Relaxed structures: Fmmm Rb2P3(111) on Pm-3m BaSnO3(100)

2 cells of Rb2P3(111) on 6 of BaSnO3(100), with [10-1] along [010]; the film is strained by +1.5% and −4.1% in the plane and +1.1% along its normal. The learned potential PET-MAD placed the film on the substrate, for up to three pairs of terminations. DFT then relaxed up to 6 Å on each side of the interface, with the rest of the substrate held and the rest of the film rigid, and the same atoms of each slab alone.

The interface (30 Ba, 90 O, 48 P, 32 Rb and 30 Sn atoms), relaxed in r2SCAN+rVV10:
230
Lattice="-8.2465 0 0 -4.1233 -12.3698 0 0 0 56" pbc="T T F"
O -10.311 -10.31 6.536
O -6.188 -10.31 6.536
O -6.188 -6.186 6.536
O -2.065 -6.186 6.536
O -6.188 -2.063 6.536
O -2.065 -2.063 6.536
Ba -8.245 -8.248 6.66
Ba -4.122 -8.248 6.66
Ba -8.245 -4.125 6.66
Ba -4.122 -4.125 6.66
Ba -8.245 -0.001 6.66
Ba -4.122 -0.001 6.66
Sn -10.309 -10.31 8.575
O -8.246 -10.31 8.596
Sn -6.186 -10.31 8.575
O -4.123 -10.31 8.596
O -10.308 -8.248 8.596
O -6.184 -8.248 8.596
O -8.246 -6.187 8.596
Sn -6.186 -6.187 8.575
O -4.123 -6.187 8.596
Sn -2.063 -6.187 8.575
O -6.184 -4.125 8.596
O -2.061 -4.125 8.596
O -8.246 -2.063 8.596
Sn -6.186 -2.064 8.575
O -4.123 -2.063 8.596
Sn -2.063 -2.064 8.575
O -6.184 -0.002 8.596
O -2.061 -0.002 8.596
O -10.309 -10.308 10.645
O -6.186 -10.308 10.645
O -6.186 -6.185 10.645
O -2.063 -6.185 10.645
O -6.186 -2.061 10.645
O -2.063 -2.061 10.645
Ba -8.249 -8.249 10.674
Ba -4.126 -8.249 10.674
Ba -8.249 -4.126 10.674
Ba -4.126 -4.126 10.674
Ba -4.126 -0.003 10.674
Ba -0.003 -0.003 10.674
Sn -10.308 -10.308 12.709
O -8.246 -10.308 12.709
Sn -6.185 -10.308 12.709
O -4.123 -10.308 12.709
O -10.308 -8.246 12.709
O -6.185 -8.246 12.709
O -8.246 -6.185 12.709
Sn -6.185 -6.185 12.709
O -4.123 -6.185 12.709
Sn -2.062 -6.185 12.709
O -6.185 -4.123 12.709
O -2.062 -4.123 12.709
O -8.246 -2.062 12.709
Sn -6.185 -2.062 12.709
O -4.123 -2.062 12.709
Sn -2.062 -2.062 12.709
O -6.185 0 12.709
O -2.062 0 12.709
O -10.308 -10.308 14.77
O -6.185 -10.308 14.77
Ba -8.246 -8.246 14.77
Ba -4.123 -8.246 14.77
O -6.185 -6.185 14.77
O -2.062 -6.185 14.77
Ba -8.246 -4.123 14.77
Ba -4.123 -4.123 14.77
O -6.185 -2.062 14.77
O -2.062 -2.062 14.77
Ba -4.123 0 14.77
Ba 0 0 14.77
Sn -10.308 -10.308 16.832
O -8.246 -10.308 16.832
Sn -6.185 -10.308 16.832
O -4.123 -10.308 16.832
O -10.308 -8.246 16.832
O -6.185 -8.246 16.832
O -8.246 -6.185 16.832
Sn -6.185 -6.185 16.832
O -4.123 -6.185 16.832
Sn -2.062 -6.185 16.832
O -6.185 -4.123 16.832
O -2.062 -4.123 16.832
O -8.246 -2.062 16.832
Sn -6.185 -2.062 16.832
O -4.123 -2.062 16.832
Sn -2.062 -2.062 16.832
O -6.185 0 16.832
O -2.062 0 16.832
O -10.308 -10.308 18.894
O -6.185 -10.308 18.894
Ba -8.246 -8.246 18.894
Ba -4.123 -8.246 18.894
O -6.185 -6.185 18.894
O -2.062 -6.185 18.894
Ba -8.246 -4.123 18.894
Ba -4.123 -4.123 18.894
O -6.185 -2.062 18.894
O -2.062 -2.062 18.894
Ba -4.123 0 18.894
Ba 0 0 18.894
O -8.249 -6.175 20.926
Sn -6.187 -6.186 20.922
O -4.124 -6.195 20.935
Sn -2.062 -6.18 20.927
O -10.307 -12.367 20.983
O -6.186 -12.368 20.971
Sn -10.309 -10.315 20.982
O -8.248 -10.311 20.993
Sn -6.183 -10.315 20.956
O -4.121 -10.312 20.967
O -10.302 -8.254 20.974
O -6.193 -8.257 20.959
O -6.175 -4.113 20.958
O -2.072 -4.108 20.957
O -8.246 -2.055 20.953
Sn -6.187 -2.054 20.962
O -4.122 -2.049 20.997
Sn -2.058 -2.049 20.97
O -6.201 -6.177 22.939
O -6.142 -10.341 23.028
Ba -4.109 -8.272 23.016
O -2.053 -6.157 22.952
Ba -8.252 -4.093 23.014
Ba -4.119 -4.09 23.035
O -6.241 -2.04 23.039
Ba -12.349 -12.366 23.117
Ba -8.262 -12.36 23.091
O -10.341 -10.328 23.095
Ba -8.268 -8.276 23.052
O -1.998 -2.046 23.062
Sn -6.195 -6.178 24.918
Sn -2.071 -6.181 24.948
O -10.392 -8.192 25.048
O -8.248 -6.206 25.021
O -4.138 -6.154 24.977
O -4.123 -2.02 24.981
O -8.223 -10.331 25.101
Sn -6.188 -10.289 25.054
O -6.143 -8.219 25.064
O -1.996 -4.164 25.125
O -6.251 -4.147 25.086
Sn -6.169 -2.082 25.093
Sn -2.063 -2.1 25.132
Sn -10.296 -10.259 25.215
O -6.157 -12.367 25.291
O -4.149 -10.293 25.301
O -8.23 -2.087 25.274
O -6.192 -0.006 25.268
Rb -4.32 -7.807 27.15
Rb -8.177 -4.553 27.191
Rb -4.029 -0.118 27.34
Rb -8.214 -0.112 27.377
P -4.212 -3.614 27.85
P -9.966 -9.957 28.083
P -2.328 -2.836 28.44
P -8.198 -8.816 28.465
P -5.956 -2.657 28.662
P -3.431 -9.79 29.348
P -2.1 -1.509 30.147
P -8.187 -7.522 30.177
P -5.832 -1.369 30.387
P -3.606 -7.964 30.499
Rb -6.024 -10.424 31.018
Rb -8.163 -4.074 31.023
Rb -4.073 -4.382 31.096
P -3.908 -0.89 31.143
P -10.043 -7.069 31.173
Rb -9.627 -10.418 31.574
P -4.117 -11.007 33.899
Rb -4.111 -7.555 33.858
P -6.179 -4.822 33.899
Rb -6.173 -1.37 33.858
Rb -8.236 -7.731 34.023
Rb -2.051 -1.546 34.023
P -6.012 -10.377 34.687
P -8.073 -4.192 34.687
P -10.525 -10.302 34.755
P -4.34 -4.117 34.755
P -10.565 -8.958 36.436
P -6.046 -9.02 36.362
P -8.108 -2.835 36.362
P -4.38 -2.773 36.436
Rb -8.33 -11.609 37.099
Rb -2.146 -5.424 37.099
P -4.21 -8.33 37.231
P -6.271 -2.145 37.231
Rb -4.219 -11.782 37.256
Rb -6.281 -5.597 37.256
Rb -6.419 -8.942 39.897
P -8.487 -6.209 39.937
Rb -8.481 -2.757 39.897
P -2.302 -0.024 39.937
Rb -10.544 -9.118 40.062
Rb -4.359 -2.933 40.062
P -8.32 -11.764 40.725
P -2.135 -5.579 40.725
P -4.586 -11.689 40.794
P -6.648 -5.504 40.794
P -8.354 -10.407 42.401
P -2.169 -4.222 42.401
P -4.627 -10.345 42.475
P -6.688 -4.16 42.475
Rb -4.454 -6.811 43.138
Rb -6.515 -0.627 43.138
P -6.518 -9.717 43.27
Rb -8.589 -6.984 43.294
P -8.579 -3.532 43.27
Rb -2.404 -0.799 43.294
Rb -8.71 -10.359 45.916
Rb -2.525 -4.174 45.916
P -2.54 -7.599 45.959
P -4.602 -1.414 45.959
Rb -4.558 -10.49 46.072
Rb -6.62 -4.305 46.072
P -8.922 -6.923 46.805
P -4.405 -6.938 46.808
P -6.467 -0.753 46.808
P -2.738 -0.738 46.805
P -10.572 -11.797 48.518
P -6.861 -11.731 48.467
P -4.387 -5.612 48.518
P -8.923 -5.546 48.467
Rb -6.724 -8.153 49.079
Rb -8.786 -1.968 49.079
P -8.716 -11.108 49.332
Rb -10.775 -8.353 49.318
P -2.531 -4.923 49.332
Rb -4.59 -2.168 49.318

The strained slab of Fmmm Rb2P3(111) alone (48 P and 32 Rb atoms), relaxed in r2SCAN+rVV10:
80
Lattice="-8.2465 0 0 -4.1233 -12.3698 0 0 0 34.56" pbc="T T F"
P -10.191 -9.558 6.5
P -4.005 -3.37 6.499
Rb -8.16 -12.36 6.58
Rb -10.223 -6.177 6.58
Rb -5.99 -6.358 6.777
Rb -8.051 -0.175 6.775
P -3.806 -8.98 7.41
P -8.325 -8.917 7.365
P -5.866 -2.797 7.411
P -2.14 -2.735 7.367
P -8.309 -7.562 9.054
P -3.805 -7.613 9.082
P -5.866 -1.426 9.081
P -2.124 -1.374 9.052
Rb -6.096 -10.218 9.8
Rb -8.156 -4.032 9.8
Rb -10.181 -10.33 9.931
P -10.183 -6.901 9.9
Rb -3.996 -4.144 9.932
P -3.997 -0.718 9.902
P -4.138 -10.978 12.603
Rb -4.131 -7.526 12.562
P -6.199 -4.793 12.603
Rb -6.193 -1.341 12.562
Rb -8.256 -7.702 12.727
Rb -2.071 -1.517 12.727
P -6.032 -10.348 13.391
P -8.093 -4.163 13.391
P -10.545 -10.273 13.459
P -4.36 -4.088 13.459
P -6.066 -8.991 15.066
P -10.585 -8.929 15.14
P -8.128 -2.806 15.066
P -4.4 -2.744 15.14
Rb -8.351 -11.58 15.803
Rb -2.166 -5.395 15.803
P -4.23 -8.301 15.935
P -6.292 -2.116 15.935
Rb -4.239 -11.753 15.96
Rb -6.301 -5.568 15.96
P -6.446 -12.365 18.641
Rb -6.439 -8.913 18.601
P -8.507 -6.18 18.641
Rb -8.501 -2.728 18.601
Rb -10.564 -9.089 18.766
Rb -4.379 -2.904 18.766
P -8.34 -11.735 19.429
P -2.155 -5.55 19.429
P -4.606 -11.66 19.498
P -6.668 -5.475 19.498
P -8.374 -10.378 21.105
P -2.19 -4.193 21.105
P -4.647 -10.316 21.179
P -6.708 -4.131 21.179
Rb -4.474 -6.782 21.842
Rb -6.535 -0.598 21.842
P -6.538 -9.688 21.974
Rb -8.609 -6.955 21.998
P -8.6 -3.503 21.974
Rb -2.424 -0.77 21.998
Rb -8.73 -10.33 24.62
Rb -2.545 -4.145 24.62
P -2.56 -7.57 24.663
P -4.622 -1.385 24.663
Rb -4.578 -10.461 24.776
Rb -6.64 -4.276 24.776
P -8.943 -6.894 25.509
P -4.425 -6.909 25.512
P -6.487 -0.724 25.512
P -2.758 -0.709 25.509
P -10.592 -11.768 27.222
P -6.881 -11.702 27.171
P -4.407 -5.583 27.222
P -8.943 -5.517 27.171
Rb -6.744 -8.124 27.783
Rb -8.806 -1.939 27.783
P -8.736 -11.079 28.036
Rb -10.795 -8.324 28.021
P -2.551 -4.894 28.036
Rb -4.61 -2.139 28.021

The interface (30 Ba, 90 O, 48 P, 32 Rb and 30 Sn atoms), relaxed in r2SCAN+rVV10:
230
Lattice="-8.2465 0 0 -4.1233 -12.3698 0 0 0 56" pbc="T T F"
Sn -10.31 -10.309 6.601
O -8.248 -10.311 6.583
Sn -6.187 -10.309 6.601
O -4.124 -10.311 6.583
O -10.306 -8.248 6.583
O -6.182 -8.248 6.583
O -8.248 -6.188 6.583
Sn -6.187 -6.186 6.601
O -4.124 -6.188 6.583
Sn -2.063 -6.186 6.601
O -6.182 -4.125 6.583
O -2.059 -4.125 6.583
O -8.248 -2.064 6.583
Sn -6.187 -2.063 6.601
O -4.124 -2.064 6.583
Sn -2.063 -2.063 6.601
O -6.182 -0.002 6.583
O -2.059 -0.002 6.583
O -10.308 -10.309 8.628
O -6.185 -10.309 8.628
Ba -8.248 -8.25 8.574
Ba -4.125 -8.25 8.574
O -6.185 -6.186 8.628
O -2.062 -6.186 8.628
Ba -8.248 -4.127 8.574
Ba -4.125 -4.127 8.574
O -6.185 -2.063 8.628
O -2.062 -2.063 8.628
Ba -4.125 -0.003 8.574
Ba -0.002 -0.003 8.574
Sn -10.307 -10.31 10.69
O -8.246 -10.309 10.684
Sn -6.184 -10.31 10.69
O -4.122 -10.309 10.684
O -10.306 -8.248 10.684
O -6.183 -8.248 10.684
Sn -10.307 -6.187 10.69
O -8.246 -6.185 10.684
Sn -6.184 -6.187 10.69
O -4.122 -6.185 10.684
O -6.183 -4.125 10.684
O -2.059 -4.125 10.684
O -8.246 -2.062 10.684
Sn -6.184 -2.063 10.69
O -4.122 -2.062 10.684
Sn -2.061 -2.063 10.69
O -6.183 -0.002 10.684
O -2.059 -0.002 10.684
O -10.308 -10.308 12.744
O -6.185 -10.308 12.744
Ba -8.246 -8.246 12.744
Ba -4.123 -8.246 12.744
O -6.185 -6.185 12.744
O -2.062 -6.185 12.744
Ba -8.246 -4.123 12.744
Ba -4.123 -4.123 12.744
O -6.185 -2.062 12.744
O -2.062 -2.062 12.744
Ba -4.123 0 12.744
Ba 0 0 12.744
Sn -10.308 -10.308 14.806
O -8.246 -10.308 14.806
Sn -6.185 -10.308 14.806
O -4.123 -10.308 14.806
O -10.308 -8.246 14.806
O -6.185 -8.246 14.806
O -8.246 -6.185 14.806
Sn -6.185 -6.185 14.806
O -4.123 -6.185 14.806
Sn -2.062 -6.185 14.806
O -6.185 -4.123 14.806
O -2.062 -4.123 14.806
O -8.246 -2.062 14.806
Sn -6.185 -2.062 14.806
O -4.123 -2.062 14.806
Sn -2.062 -2.062 14.806
O -6.185 0 14.806
O -2.062 0 14.806
O -10.308 -10.308 16.867
O -6.185 -10.308 16.867
Ba -8.246 -8.246 16.867
Ba -4.123 -8.246 16.867
O -6.185 -6.185 16.867
O -2.062 -6.185 16.867
Ba -8.246 -4.123 16.867
Ba -4.123 -4.123 16.867
O -6.185 -2.062 16.867
O -2.062 -2.062 16.867
Ba -4.123 0 16.867
Ba 0 0 16.867
Sn -10.308 -10.308 18.929
O -8.246 -10.308 18.929
Sn -6.185 -10.308 18.929
O -4.123 -10.308 18.929
O -10.308 -8.246 18.929
O -6.185 -8.246 18.929
O -8.246 -6.185 18.929
Sn -6.185 -6.185 18.929
O -4.123 -6.185 18.929
Sn -2.062 -6.185 18.929
O -6.185 -4.123 18.929
O -2.062 -4.123 18.929
O -8.246 -2.062 18.929
Sn -6.185 -2.062 18.929
O -4.123 -2.062 18.929
Sn -2.062 -2.062 18.929
O -6.185 0 18.929
O -2.062 0 18.929
Ba -8.236 -8.268 20.936
Ba -4.124 -8.265 20.941
O -10.296 -10.361 20.998
O -6.181 -10.341 21.003
O -6.161 -6.186 20.961
O -2.075 -6.153 20.958
Ba -8.247 -4.091 20.957
Ba -4.122 -4.093 20.963
O -6.184 -2.029 21.016
O -2.073 -2.039 21.017
Ba -8.249 -0.01 20.99
Ba -4.119 -0.009 20.988
O -10.298 -8.249 22.92
O -8.235 -6.181 22.934
O -6.175 -8.251 22.974
Sn -10.297 -6.184 22.985
Sn -6.181 -6.184 22.998
O -4.116 -6.182 23.009
O -6.181 -4.128 22.998
O -2.07 -4.118 23.046
O -6.166 -12.364 23.146
Sn -10.297 -10.298 23.077
O -8.228 -10.313 23.071
Sn -6.162 -10.305 23.096
O -4.109 -10.318 23.058
O -8.259 -2.06 23.073
Sn -6.196 -2.075 23.12
Sn -2.071 -2.059 23.134
O -4.131 -2.044 23.105
O -10.309 -12.367 23.169
Ba -8.209 -8.168 24.857
Ba -4.06 -8.145 24.893
Ba -8.303 -4.238 24.939
Ba -8.251 -12.322 25.04
O -10.224 -6.267 24.991
O -6.215 -6.214 25.024
Ba -4.182 -4.244 24.98
Ba -12.326 -12.345 25.061
O -10.293 -10.147 25.122
O -6.139 -10.2 25.161
O -6.253 -2.186 25.167
O -2.069 -2.103 25.202
P -3.454 -6.158 27.842
Rb -5.643 -9.371 27.894
Rb -9.878 -9.156 27.855
Rb -3.117 -2.584 27.939
Rb -7.293 -2.874 28.02
P -5.525 -0.133 28.091
P -9.774 -5.481 28.556
P -5.27 -5.441 28.72
P -11.555 -11.87 28.833
P -7.815 -11.712 28.843
P -11.596 -10.424 30.438
P -1.458 -4.26 30.362
P -5.203 -4.16 30.446
P -7.829 -10.311 30.474
Rb -7.54 -6.836 31.055
Rb -3.442 -6.93 31.217
P -3.304 -3.517 31.22
Rb -1.42 -0.675 31.203
P -9.733 -9.701 31.262
Rb -5.496 -0.794 31.377
Rb -3.591 -10.322 33.916
Rb -5.652 -4.137 33.916
P -5.659 -7.589 33.957
P -7.721 -1.404 33.957
Rb -7.715 -10.498 34.081
Rb -1.531 -4.313 34.081
P -7.553 -6.959 34.745
P -1.368 -0.774 34.745
P -3.82 -6.884 34.813
P -5.881 -0.699 34.813
P -5.526 -11.787 36.42
P -7.588 -5.602 36.42
P -10.045 -11.725 36.494
P -3.86 -5.54 36.494
Rb -9.872 -8.191 37.157
Rb -3.687 -2.006 37.157
P -11.936 -11.096 37.289
Rb -5.76 -8.364 37.314
P -5.751 -4.911 37.289
Rb -7.822 -2.179 37.314
Rb -5.899 -11.709 39.955
P -7.967 -8.976 39.995
Rb -7.96 -5.524 39.955
P -1.782 -2.791 39.995
Rb -10.024 -11.885 40.12
Rb -3.839 -5.7 40.12
P -9.861 -8.346 40.783
P -3.676 -2.161 40.783
P -6.128 -8.271 40.852
P -8.189 -2.086 40.852
P -9.896 -6.989 42.459
P -6.168 -6.927 42.533
P -3.711 -0.804 42.459
P -8.23 -0.742 42.533
Rb -3.933 -9.578 43.196
Rb -5.995 -3.393 43.196
P -8.059 -6.299 43.328
P -1.874 -0.114 43.328
Rb -8.068 -9.751 43.352
Rb -1.883 -3.566 43.352
P -10.267 -10.366 46.017
Rb -10.251 -6.94 45.974
P -4.082 -4.181 46.017
Rb -4.066 -0.755 45.974
Rb -6.099 -7.072 46.13
Rb -8.161 -0.887 46.13
P -8.402 -9.69 46.863
P -3.885 -9.705 46.866
P -5.946 -3.52 46.866
P -2.217 -3.505 46.863
P -8.402 -8.313 48.525
P -2.217 -2.128 48.525
P -3.867 -8.379 48.576
P -5.928 -2.194 48.576
Rb -6.204 -10.919 49.137
Rb -8.265 -4.734 49.137
Rb -10.254 -11.12 49.376
P -10.257 -7.69 49.39
Rb -4.069 -4.935 49.376
P -4.072 -1.505 49.39
